Relaxed crystal structures

Fe2ZrGa (Fm-3m), relaxed in r2SCAN:
{"group": "Fm-3m", "cell": {"a": 6.198}, "sites": [["Fe", "8c", 0.25, 0.25, 0.25], ["Zr", "4a", 0, 0, 0], ["Ga", "4b", 0.5, 0.5, 0.5]]}

Fe2GaB2H (Cmmm), relaxed in r2SCAN:
{"group": "Cmmm", "cell": {"a": 2.998, "b": 10.952, "c": 2.995}, "sites": [["Fe", "4j", 0, 0.3487, 0.5], ["B", "4i", 0, 0.2074, 0], ["Ga", "2a", 0, 0, 0], ["H", "2c", 0.5, 0, 0.5]]}

Fe6Ga2BC (R-3m), relaxed in r2SCAN:
{"group": "R-3m", "cell": {"a": 5.31, "c": 14.279}, "sites": [["Fe", "18h", 0.1652, 0.8348, 0.5817], ["Ga", "6c", 0, 0, 0.2528], ["B", "3a", 0, 0, 0], ["C", "3b", 0, 0, 0.5]]}

Fe4GaB4 (Immm), relaxed in r2SCAN:
{"group": "Immm", "cell": {"a": 2.923, "b": 18.505, "c": 2.892}, "sites": [["Fe", "4g", 0, 0.413, 0], ["Fe", "4h", 0, 0.2078, 0.5], ["B", "4g", 0, 0.1207, 0], ["B", "4h", 0, 0.3272, 0.5], ["Ga", "2a", 0, 0, 0]]}

YFe2Ga2B (P4/mmm), relaxed in r2SCAN:
{"group": "P4/mmm", "cell": {"a": 4.002, "c": 5.451}, "sites": [["Y", "1a", 0, 0, 0], ["Fe", "2e", 0, 0.5, 0.5], ["Ga", "2h", 0.5, 0.5, 0.2289], ["B", "1b", 0, 0, 0.5]]}

ThFe2Ga2C (P4/mmm), relaxed in r2SCAN:
{"group": "P4/mmm", "cell": {"a": 4.055, "c": 5.445}, "sites": [["Th", "1a", 0, 0, 0], ["Fe", "2e", 0, 0.5, 0.5], ["Ga", "2h", 0.5, 0.5, 0.233], ["C", "1b", 0, 0, 0.5]]}

Fe3GaB4 (Pmmm), relaxed in r2SCAN:
{"group": "Pmmm", "cell": {"a": 2.956, "b": 2.916, "c": 7.966}, "sites": [["Fe", "2t", 0.5, 0.5, 0.2015], ["Fe", "1g", 0, 0.5, 0.5], ["Ga", "1a", 0, 0, 0], ["B", "2q", 0, 0, 0.2772], ["B", "2s", 0.5, 0, 0.392]]}

PaFe2Ga2C (P4/mmm), relaxed in r2SCAN:
{"group": "P4/mmm", "cell": {"a": 4.026, "c": 5.231}, "sites": [["Pa", "1a", 0, 0, 0], ["Fe", "2e", 0, 0.5, 0.5], ["Ga", "2h", 0.5, 0.5, 0.2293], ["C", "1b", 0, 0, 0.5]]}
